Relaxed structures from a DFT study of these cases:
- a Ga dangling bond (backed by three As) with added F near the interface of Al2O3 on In0.5Ga0.5As(110)
- a Ga dangling bond (backed by three As) near the interface of Al2O3 on In0.5Ga0.5As(110)

They can include metastable forms and reference structures, such as a clean host or a free molecule. Learned potentials proposed many of the starting structures, and made any amorphous part.

A periodic cell (Al60As54FGa30H3In24O90), relaxed in r2SCAN:
262
Lattice="11.849 0 0 0 12.4576 0 0.4713 -0.3127 30.4117" pbc="T T T"
As 1.844 4.176 0.054
As 1.832 8.262 0.124
As 1.931 0.145 0.175
As 7.439 8.226 0.202
Ga 3.402 2.3 0.41
As 7.957 4.034 0.405
Ga 2.936 10.4 0.642
Ga 9.187 1.864 0.691
Ga 8.944 6.381 0.678
Ga 3.043 6.188 0.772
Ga 9.015 9.989 0.755
As 7.833 12.249 0.825
H 8.642 12.248 2.106
In 0.383 4.112 2.289
In 0.39 8.228 2.389
In 0.442 12.398 2.359
In 6.343 4.128 2.497
As 10.579 6.185 2.509
In 6.169 8.291 2.477
As 4.508 10.318 2.548
As 10.674 2 2.605
As 4.613 2.167 2.56
As 4.655 6.159 2.601
As 10.63 10.297 2.572
In 5.973 -0.017 2.705
As 1.817 4.137 4.531
As 1.868 -0.038 4.576
Ga 9.175 2.031 4.635
Ga 3.197 2.081 4.614
As 7.84 4.125 4.633
Ga 3.245 6.168 4.643
Ga 9.197 6.206 4.606
As 1.868 8.233 4.57
As 7.792 8.268 4.556
Ga 3.194 10.329 4.643
Ga 9.168 10.341 4.615
As 7.758 -0.036 4.655
In 0.236 4.116 6.637
In 0.244 8.264 6.64
In 0.258 -0.031 6.651
In 6.169 -0.028 6.747
As 4.561 2.047 6.698
As 10.499 2.03 6.716
In 6.192 4.103 6.691
As 4.592 6.179 6.701
As 10.496 6.196 6.706
In 6.195 8.258 6.654
As 4.589 10.333 6.677
As 10.503 10.35 6.685
As 1.828 -0.039 8.748
As 1.807 4.117 8.745
Ga 3.18 6.19 8.743
As 1.817 8.269 8.734
Ga 3.193 10.34 8.727
Ga 9.12 10.351 8.75
As 7.753 -0.032 8.821
Ga 3.18 2.05 8.781
Ga 9.123 2.039 8.794
As 7.756 4.108 8.795
Ga 9.122 6.188 8.787
As 7.765 8.264 8.754
In 0.217 -0.035 10.831
As 4.542 6.177 10.797
In 6.141 8.247 10.82
In 0.214 8.271 10.826
As 4.565 10.337 10.768
As 10.45 10.347 10.821
In 6.122 -0.017 10.889
As 4.515 2.042 10.883
As 10.457 2.04 10.879
In 0.222 4.102 10.854
In 6.138 4.102 10.871
As 10.469 6.182 10.875
Ga 3.176 6.184 12.849
Ga 3.223 10.336 12.828
Ga 8.988 10.367 12.829
As 1.819 -0.075 12.91
As 1.826 4.104 12.935
Ga 9.074 6.188 12.948
As 7.687 8.243 12.931
As 1.823 8.27 12.889
As 7.663 0.004 12.995
Ga 3.175 2.016 12.998
Ga 9.055 2.046 12.951
As 7.68 4.125 12.996
As 4.635 10.409 14.837
In 11.899 -0.102 14.851
In 12.01 8.35 14.934
As 10.309 10.3 14.855
As 10.498 2.058 14.972
In 0.238 4.111 15.021
As 4.428 6.173 14.965
As 10.486 6.194 15.006
In 6.05 8.226 15.005
In 6.044 4.088 15.091
As 4.486 2.006 15.153
In 6.281 0.012 15.281
Ga 2.649 6.464 16.671
Ga 3.111 10.37 16.727
As 1.637 -0.081 16.915
Ga 8.925 10.274 16.906
Ga 2.813 2.043 17.025
As 7.932 3.854 16.971
Ga 9.032 6.043 17.001
As 1.472 8.536 17.132
As 7.575 8.076 17.158
Ga 9.592 1.803 17.29
As 1.514 4.275 17.317
As 7.824 -0.008 17.43
H 4.097 10.554 17.955
H 7.147 4 18.26
O 3.582 6.611 18.331
O 10.293 9.976 18.297
O 10.825 2.814 18.459
O 3.364 1.428 18.929
O 9.946 5.54 18.866
O 10.417 0.48 19.068
Al 11.314 4.437 19.117
O 4.943 4.027 19.166
Al 10.922 11.336 19.225
Al 2.056 0.124 19.296
Al 3.748 5.249 19.406
Al 3.805 7.814 19.594
Al 6.985 8.419 19.613
O 5.105 8.995 19.576
Al 9.681 9.084 19.723
O 7.988 9.854 19.687
O 0.736 11.167 19.726
O 8.703 7.639 19.883
Al 11.118 1.813 19.987
Al 3.969 2.656 20.03
O 6.205 11.549 20.087
O 2.724 4.057 20.247
O 3.136 11.241 20.242
O 1.054 1.34 20.291
Al 8.944 6.002 20.253
Al 4.793 10.586 20.32
Al 6.191 3.982 20.434
O 0.64 5.66 20.407
O 2.231 8.329 20.36
O 5.872 2.268 20.475
O 7.294 5.354 20.548
O 4.452 6.466 20.548
Al 1.815 10.077 20.534
O 11.228 8.519 20.662
Al 6.238 0.641 20.817
O 10.864 3.583 20.753
O 10.008 10.724 20.772
Al 8.036 11.176 20.774
Al 0.719 7.359 20.898
O 7.975 0.498 21.144
O 6.632 7.918 21.392
Al 1.598 4.579 21.505
Al 5.871 6.296 21.628
O 10.608 1.182 21.731
O 3.474 2.13 21.718
Al 1.784 1.754 21.828
O 5.387 4.477 21.948
O 9.759 5.905 21.877
Al 11.113 9.931 21.983
O 5.137 0.378 22.116
O 4.905 10.155 22.102
O 1.12 9.952 22.157
Al 8.943 1.384 22.263
Al 10.13 4.172 22.259
O 7.692 10.455 22.402
O 1.064 3.174 22.546
Al 6.385 9.228 22.545
O 8.668 3.116 22.642
O 2.552 5.418 22.715
O 0.491 7.044 22.705
O 1.332 0.479 22.996
Al 4.746 1.95 23.036
Al 10.552 7.126 23.004
Al 11.379 0.4 23.115
O 5.125 6.571 23.196
O 10.349 8.854 23.177
O 10.961 11.212 23.315
Al 4.683 11.556 23.264
Al 4.246 5.006 23.358
O 8.867 0.41 23.741
O 11.045 4.346 23.74
Al 1.891 9.654 23.727
O 2.809 8.167 23.817
O 6.383 1.937 23.907
Al 1.88 6.599 23.915
Al 7.887 11.35 23.963
Al 7.519 3.28 24.147
O 4.208 3.397 24.085
O 4.027 0.734 24.243
O 6.051 8.721 24.178
O 3.138 10.884 24.157
O 6.187 11.655 24.198
Al 0.387 2.96 24.33
O 11.091 1.523 24.445
Al 4.438 7.641 24.407
Al 2.263 0.536 24.519
O 10.042 6.687 24.621
Al 10.641 10.002 24.608
O 6.861 4.742 24.677
O 3.484 6.016 24.897
O 0.618 9.634 24.919
O 1.989 2.21 24.995
O 8.788 10.227 24.964
Al 5.943 0.635 25.29
Al 9.38 1.245 25.289
Al 11.142 5.304 25.271
O 8.708 2.89 25.423
O 0.815 6.367 25.391
Al 3.645 2.732 25.615
O 12.007 3.814 25.877
Al 6.471 8.483 25.889
O 1.903 -0.261 26.035
O 7.648 0.408 25.974
Al 3.246 11.037 26.02
O 7.442 7 26.067
O 4.73 8.181 26.127
Al 9.187 7.012 26.151
Al 6.759 5.307 26.311
O 4.877 11.441 26.321
O 5.04 1.824 26.402
O 10.701 10.312 26.378
Al 3.66 5.585 26.613
O 2.922 3.946 26.752
O 10.106 5.629 26.76
O 2.45 9.7 26.849
Al 0.584 9.932 26.776
Al 8.91 10.076 26.796
O 7.07 9.771 26.923
O 9.862 1.315 26.987
O 5.25 5.46 27.02
Al 1.086 6.784 27.142
Al 8.744 3.053 27.249
Al 1.249 3.636 27.259
O 9.384 8.347 27.28
O 2.805 6.934 27.423
Al 3.649 8.538 27.532
O 7.577 4.352 27.566
O 12.083 8.254 27.588
Al 5.712 10.674 27.69
Al 7.886 0.349 27.752
O 0.841 1.952 27.832
Al 1.662 0.283 27.859
O 3.341 0.519 28.045
O 0.65 5.23 27.952
O 8.997 11.42 28.02
O 12.273 11.416 27.992
Al 4.95 1.077 28.077
Al 10.975 1.832 28.229
O 6.251 -0.211 28.315
O 7.714 2.018 28.285
O 10.272 3.468 28.293
Al 10.756 5.166 28.336
O 4.667 9.553 28.508
Al 10.591 8.217 28.612
Al 10.653 11.443 28.8
Al 6.648 3.463 29.055
O 10.485 6.572 29.343
O 5.239 2.252 29.352
O 10.687 0.679 29.512
O 10.571 9.769 29.486
F 5.767 4.792 29.707

A periodic cell (Al60As54FGa30H3In24O90, charge +1, net moment 1 μB), relaxed in r2SCAN:
262
Lattice="11.849 0 0 0 12.4576 0 0.4713 -0.3127 30.4117" pbc="T T T"
As 1.871 4.168 0.021
As 1.878 8.209 0.048
As 7.448 8.246 0.188
Ga 3.207 10.282 0.187
Ga 3.476 2.331 0.322
As 7.947 4.061 0.401
Ga 9.174 1.898 0.689
Ga 3.114 6.15 0.707
Ga 8.944 6.4 0.674
Ga 9.022 10.013 0.738
As 7.846 12.268 0.816
H 8.66 12.268 2.094
In 0.525 12.426 2.085
In 0.411 4.13 2.25
In 0.433 8.239 2.312
As 4.506 10.315 2.37
As 10.73 1.995 2.545
As 4.633 2.155 2.502
In 6.35 4.129 2.485
As 10.607 6.202 2.476
In 6.181 8.311 2.457
As 10.699 10.328 2.49
As 4.682 6.165 2.578
In 5.978 12.417 2.666
As 1.882 -0.043 4.393
Ga 3.211 2.075 4.539
As 1.834 4.132 4.498
As 1.89 8.221 4.507
As 7.834 8.274 4.511
Ga 3.206 10.32 4.489
As 7.781 -0.048 4.612
Ga 9.218 2.005 4.594
As 7.88 4.105 4.597
Ga 3.266 6.157 4.605
Ga 9.225 6.199 4.567
Ga 9.217 10.351 4.56
In 0.292 -0.051 6.519
As 4.571 2.025 6.64
In 0.253 4.1 6.6
In 6.215 4.077 6.644
In 0.268 8.245 6.58
In 6.215 8.255 6.597
As 4.588 10.319 6.569
As 10.533 10.335 6.642
In 6.18 -0.051 6.693
As 10.528 2.004 6.688
As 4.621 6.162 6.666
As 10.514 6.18 6.677
Ga 3.208 10.311 8.64
As 1.839 -0.067 8.657
Ga 3.193 2.021 8.724
As 1.821 4.09 8.715
Ga 3.204 6.158 8.708
Ga 9.128 6.16 8.749
As 1.837 8.237 8.684
As 7.771 8.24 8.716
Ga 9.135 10.322 8.707
As 7.764 -0.063 8.777
Ga 9.137 2.005 8.766
As 7.769 4.074 8.763
As 4.564 10.296 10.71
In 0.234 -0.073 10.756
In 6.12 -0.057 10.828
As 4.516 2.004 10.848
In 0.23 4.07 10.821
In 6.151 4.058 10.839
As 4.551 6.133 10.785
In 0.225 8.222 10.771
In 6.146 8.209 10.784
As 10.467 10.307 10.786
As 10.47 1.998 10.872
As 10.469 6.144 10.85
Ga 3.193 6.125 12.847
As 1.822 8.203 12.849
Ga 3.204 10.273 12.762
Ga 9.003 10.308 12.794
As 1.82 -0.121 12.861
As 7.674 -0.05 12.944
Ga 9.059 2.002 12.949
As 1.806 4.059 12.93
Ga 9.088 6.144 12.933
As 7.694 8.197 12.906
Ga 3.165 1.983 12.957
As 7.692 4.079 12.98
As 10.335 10.238 14.824
As 4.573 10.297 14.802
In 11.94 12.293 14.838
In 12.033 8.27 14.909
As 10.502 1.976 15.014
In 0.24 4.07 15.044
As 4.455 6.119 14.974
As 10.468 6.138 15.022
In 6.077 8.168 14.99
In 6.126 -0.064 15.108
As 4.46 1.996 15.136
In 6.084 4.029 15.086
Ga 2.691 6.447 16.694
Ga 3.09 10.324 16.73
As 1.653 -0.095 16.923
Ga 8.957 10.068 16.867
Ga 2.809 2.047 17.045
As 7.95 3.758 17.031
As 7.938 -0.132 17.062
Ga 9.043 5.966 17.052
As 1.455 8.494 17.125
As 7.547 7.984 17.203
As 1.535 4.284 17.324
Ga 9.717 1.812 17.398
H 4.108 10.483 17.927
H 7.137 3.925 18.298
O 10.262 9.984 18.32
O 3.59 6.629 18.378
O 10.925 2.857 18.506
O 3.353 1.448 18.949
O 9.935 5.545 18.919
O 10.386 0.541 19.02
O 4.943 4.058 19.229
Al 11.351 4.492 19.196
Al 10.882 11.37 19.225
Al 2.053 0.138 19.311
Al 3.745 5.272 19.466
Al 3.796 7.835 19.646
O 5.095 9.025 19.642
Al 6.956 8.432 19.686
O 7.951 9.881 19.72
O 0.697 11.193 19.731
Al 9.654 9.101 19.758
O 8.67 7.659 19.932
Al 11.141 1.843 20.031
Al 3.96 2.671 20.063
O 6.18 11.615 20.097
O 3.115 11.248 20.242
O 1.055 1.338 20.323
O 2.709 4.071 20.278
Al 8.912 6.017 20.299
O 0.632 5.664 20.436
O 2.204 8.349 20.372
Al 4.784 10.625 20.385
O 5.858 2.274 20.492
Al 6.167 3.991 20.521
Al 1.78 10.097 20.537
O 7.269 5.364 20.614
O 4.425 6.49 20.619
O 11.206 8.541 20.676
O 10.875 3.594 20.792
O 9.98 10.757 20.784
Al 8.005 11.187 20.834
Al 6.214 0.669 20.917
Al 0.698 7.376 20.924
O 7.967 0.516 21.159
O 6.601 7.928 21.465
Al 1.599 4.576 21.558
O 10.597 1.164 21.721
Al 5.827 6.301 21.723
O 3.465 2.144 21.754
Al 1.782 1.745 21.872
O 9.758 5.923 21.9
O 5.358 4.469 22.036
Al 11.088 9.951 22.004
O 5.128 0.401 22.216
O 1.093 9.969 22.165
O 4.903 10.213 22.161
Al 8.94 1.4 22.282
Al 10.146 4.198 22.288
O 7.641 10.486 22.462
O 8.689 3.143 22.64
O 1.047 3.164 22.572
Al 6.342 9.239 22.613
O 0.483 7.061 22.723
O 2.539 5.396 22.786
O 1.32 0.456 23.019
Al 10.543 7.14 23.037
Al 11.371 0.403 23.122
Al 4.674 1.99 23.135
O 10.328 8.868 23.191
O 5.102 6.562 23.294
O 10.927 11.221 23.337
Al 4.669 11.596 23.38
Al 4.226 4.972 23.5
Al 1.858 9.636 23.73
O 8.849 0.422 23.752
O 6.426 2.006 23.831
O 11.054 4.38 23.764
O 2.786 8.16 23.849
Al 1.863 6.594 23.96
Al 7.876 11.36 24.032
Al 7.553 3.356 24.129
O 5.99 8.756 24.248
O 3.14 10.823 24.181
O 3.964 0.736 24.308
O 4.156 3.357 24.254
O 11.07 1.544 24.43
Al 0.383 2.976 24.375
O 6.172 11.712 24.351
Al 4.399 7.644 24.497
Al 2.207 0.536 24.577
O 10.02 6.709 24.645
Al 10.625 10.007 24.638
O 6.874 4.794 24.679
O 0.602 9.648 24.942
O 3.454 6.035 24.963
O 8.752 10.2 25.004
O 1.91 2.186 25.052
Al 6.194 0.838 25.225
Al 9.416 1.269 25.305
Al 11.123 5.326 25.307
O 8.699 2.905 25.418
O 0.786 6.392 25.419
Al 3.599 2.534 25.869
O 11.973 3.838 25.913
O 7.77 0.41 25.987
Al 6.439 8.511 25.955
Al 3.154 10.911 26.004
O 1.844 12.101 26.047
O 7.418 7.034 26.094
Al 9.163 7.04 26.172
O 4.695 8.247 26.232
Al 6.744 5.332 26.323
O 5.35 1.899 26.356
O 10.676 10.349 26.398
O 4.661 11.367 26.579
Al 3.642 5.556 26.664
O 2.896 3.959 26.801
O 10.07 5.653 26.782
Al 0.552 9.979 26.824
Al 8.889 10.097 26.839
O 2.391 9.64 26.941
O 9.901 1.378 26.993
O 5.247 5.527 27.041
O 7.024 9.796 27.006
Al 1.066 6.808 27.172
Al 8.754 3.069 27.252
Al 1.229 3.667 27.296
O 9.355 8.374 27.304
O 3.256 1.292 27.422
O 2.785 6.911 27.459
O 7.56 4.353 27.56
O 12.043 8.272 27.603
Al 3.594 8.511 27.654
Al 1.713 0.411 27.808
Al 7.875 0.362 27.792
Al 5.667 10.668 27.802
Al 4.954 1.14 27.947
O 0.791 2.014 27.886
O 0.62 5.259 27.979
O 12.264 11.496 28.006
O 8.985 11.448 28.051
O 6.22 -0.182 28.322
Al 10.952 1.878 28.277
O 7.746 2.028 28.304
O 10.24 3.508 28.335
Al 10.733 5.195 28.355
Al 10.568 8.24 28.63
O 4.62 9.544 28.732
Al 10.657 11.489 28.806
Al 6.657 3.482 29.035
O 5.256 2.265 29.276
O 10.47 6.598 29.364
O 10.668 0.712 29.546
O 10.573 9.805 29.479
F 5.745 4.791 29.713
As 2.655 -0.179 30.261

A periodic cell (Al60As54FGa30H3In24O90, charge +1, net moment 1 μB), relaxed in r2SCAN:
262
Lattice="11.849 0 0 0 12.4576 0 0.4713 -0.3127 30.4117" pbc="T T T"
As 1.607 4.109 0.142
As 1.572 8.262 0.188
As 7.34 8.289 0.156
As 1.602 12.43 0.32
As 7.812 4.179 0.41
Ga 9.055 1.939 0.639
Ga 2.956 6.2 0.569
Ga 8.881 6.491 0.657
Ga 8.914 10.061 0.714
Ga 2.709 10.306 0.842
As 7.711 12.31 0.793
Ga 2.729 2.083 0.871
H 8.515 12.322 2.078
In 0.179 4.116 2.362
In 6.042 8.211 2.439
In 6.104 4.146 2.462
In 0.232 8.225 2.452
In 0.138 12.348 2.504
As 10.453 2.018 2.642
As 4.433 2.107 2.62
As 4.427 6.152 2.568
As 10.409 6.197 2.562
As 4.381 10.244 2.626
As 10.407 10.241 2.646
In 5.821 12.387 2.682
As 1.663 4.084 4.574
As 7.629 4.068 4.609
Ga 3.099 6.117 4.647
Ga 9 6.149 4.63
As 1.719 8.184 4.618
As 7.596 8.202 4.579
As 1.702 12.364 4.632
Ga 3.035 2.02 4.689
Ga 8.968 1.983 4.661
Ga 3.043 10.274 4.71
Ga 8.956 10.275 4.657
As 7.571 12.364 4.669
As 10.332 1.953 6.74
In 6.034 4.032 6.704
In 11.926 4.036 6.666
As 4.426 6.096 6.726
As 10.332 6.11 6.717
In 6.021 8.174 6.683
In 11.928 8.183 6.659
As 10.335 10.267 6.706
In 11.937 12.343 6.696
As 4.407 1.972 6.755
As 4.43 10.259 6.752
In 6.007 12.353 6.77
As 1.668 8.164 8.749
Ga 3.018 1.95 8.811
Ga 8.98 1.934 8.831
As 1.645 4.013 8.782
As 7.617 4.003 8.808
Ga 3.027 6.082 8.764
Ga 8.975 6.086 8.795
As 7.616 8.161 8.775
Ga 3.037 10.237 8.794
Ga 8.974 10.244 8.768
As 1.672 12.318 8.793
As 7.613 12.321 8.84
As 4.422 6.046 10.805
In 6.01 8.124 10.846
In 11.925 8.141 10.827
As 4.428 10.207 10.845
As 10.32 10.225 10.836
As 4.382 1.916 10.891
As 10.317 1.905 10.946
In 6.006 3.965 10.878
In 11.925 3.979 10.891
As 10.325 6.057 10.885
In 5.981 12.313 10.893
In 11.937 12.296 10.88
Ga 8.867 10.23 12.832
Ga 3.093 6.029 12.863
Ga 8.921 6.017 12.932
As 1.721 8.101 12.869
Ga 3.102 10.171 12.917
As 1.739 12.246 12.94
Ga 3.065 1.899 12.993
Ga 8.92 1.887 13.02
As 1.706 3.968 12.961
As 7.546 3.959 13.017
As 7.576 8.106 12.951
As 7.511 12.298 13.026
In 11.823 8.083 14.804
As 10.275 10.16 14.799
In 11.893 12.196 14.914
As 4.37 6.034 14.979
As 10.318 5.965 14.968
As 4.426 10.14 15.03
As 4.404 1.908 15.144
As 10.436 1.866 15.051
In 12.011 3.967 15.076
In 6.018 8.063 15.066
In 6.006 3.957 15.163
In 6.006 12.262 15.23
Ga 2.585 6.331 16.66
Ga 2.716 9.924 16.79
Ga 8.988 10.052 16.873
Ga 2.807 1.968 17.032
As 1.659 12.221 16.988
As 7.935 3.705 17.066
Ga 9.029 5.917 17.072
As 1.057 8.158 17.091
As 7.916 12.279 17.097
As 7.586 7.953 17.21
As 1.509 4.171 17.323
Ga 9.72 1.786 17.435
H 3.486 9.511 18.204
O 3.575 6.693 18.254
O 10.38 10.034 18.266
H 7.19 3.814 18.38
O 10.891 2.897 18.506
O 3.432 1.501 18.905
O 9.986 5.571 18.878
O 10.477 0.571 18.98
O 5 4.158 19.117
Al 11.403 4.526 19.163
Al 11.03 11.413 19.162
Al 2.153 0.183 19.325
Al 3.841 5.414 19.412
Al 3.885 8.04 19.377
Al 7.087 8.518 19.642
O 5.291 9.148 19.562
Al 9.792 9.174 19.726
O 8.095 9.961 19.651
O 0.812 11.249 19.784
O 8.814 7.742 19.891
Al 11.222 1.892 19.999
Al 4.043 2.779 19.976
O 6.319 11.701 19.986
O 2.808 4.189 20.219
O 3.263 11.314 20.191
O 1.151 1.418 20.282
Al 9.016 6.101 20.27
O 2.306 8.417 20.295
Al 4.945 10.704 20.344
O 5.969 2.384 20.407
Al 6.262 4.107 20.377
O 0.7 5.745 20.384
O 4.571 6.691 20.427
O 7.365 5.472 20.52
Al 1.936 10.151 20.532
O 11.329 8.621 20.651
O 10.111 10.828 20.738
Al 6.355 0.766 20.778
O 10.989 3.657 20.781
Al 8.162 11.263 20.77
Al 0.819 7.454 20.867
O 8.096 0.598 21.084
O 6.755 8.025 21.411
Al 1.681 4.68 21.492
Al 5.92 6.433 21.577
O 10.714 1.215 21.673
O 3.587 2.225 21.664
Al 1.903 1.852 21.814
O 5.412 4.617 21.861
O 9.853 5.994 21.876
Al 11.231 10.025 21.96
O 5.267 0.468 22.068
O 5.029 10.265 22.096
Al 9.061 1.457 22.231
O 1.241 10.027 22.152
Al 10.234 4.268 22.264
O 7.791 10.563 22.389
O 1.178 3.265 22.53
O 8.788 3.185 22.597
Al 6.493 9.322 22.567
O 2.64 5.518 22.7
O 0.594 7.134 22.684
O 1.466 0.56 22.968
Al 4.85 2.037 23.002
Al 10.658 7.219 23.002
Al 11.52 0.476 23.063
O 5.198 6.676 23.161
O 10.452 8.95 23.154
Al 4.78 11.668 23.245
Al 4.332 5.107 23.327
O 11.074 11.301 23.29
O 8.975 0.492 23.71
O 11.165 4.453 23.733
Al 1.995 9.729 23.723
O 2.911 8.247 23.83
O 6.48 2.024 23.884
Al 1.983 6.687 23.916
O 4.315 3.493 24.042
Al 7.98 11.453 23.965
O 4.12 0.793 24.15
Al 7.646 3.344 24.094
O 3.247 10.946 24.142
O 6.146 8.81 24.193
O 6.279 11.745 24.187
Al 0.5 3.065 24.317
O 11.219 1.619 24.363
Al 4.539 7.711 24.416
Al 2.384 0.646 24.506
O 7.048 4.847 24.57
O 10.158 6.791 24.626
Al 10.739 10.092 24.589
O 3.595 6.091 24.907
O 0.718 9.74 24.909
O 8.884 10.319 24.949
O 2.103 2.32 24.964
Al 9.545 1.326 25.234
Al 6.015 0.711 25.289
O 8.857 2.961 25.343
Al 11.256 5.405 25.274
O 0.922 6.466 25.39
Al 3.733 2.896 25.598
O 12.106 3.902 25.876
Al 6.575 8.574 25.907
O 2.087 -0.134 26.046
O 7.745 0.505 25.952
Al 3.354 11.086 25.981
O 7.553 7.084 26.06
O 4.846 8.222 26.142
Al 6.914 5.367 26.211
Al 9.302 7.107 26.159
O 5.03 1.866 26.34
O 4.96 11.548 26.31
O 10.793 10.385 26.361
Al 3.799 5.679 26.656
O 2.997 4.062 26.759
O 10.221 5.719 26.765
O 2.544 9.773 26.829
Al 0.672 10.008 26.768
Al 9.005 10.165 26.785
O 10.116 1.465 26.886
O 5.403 5.385 26.921
O 7.156 9.889 26.925
Al 9.012 3.115 27.147
Al 1.2 6.884 27.142
Al 1.334 3.734 27.278
O 9.471 8.44 27.294
O 7.773 4.388 27.45
O 2.915 7.034 27.431
Al 3.762 8.625 27.531
O 12.166 8.343 27.586
Al 7.943 0.406 27.725
Al 5.781 10.805 27.7
Al 1.78 0.379 27.821
O 0.962 2.029 27.823
O 0.757 5.343 27.961
O 0.513 11.521 27.959
O 9.098 11.53 27.982
Al 4.975 1.279 28.094
O 8.043 2.066 28.244
O 6.305 -0.051 28.303
O 3.41 0.611 28.275
Al 11.105 1.912 28.255
O 10.425 3.565 28.314
Al 10.87 5.271 28.357
O 4.754 9.659 28.486
Al 10.685 8.311 28.632
Al 6.947 3.414 28.81
Al 10.742 11.537 28.798
O 5.438 2.65 29.017
O 10.518 6.662 29.362
O 10.704 0.767 29.517
O 10.594 9.869 29.503
F 4.602 5.946 29.599
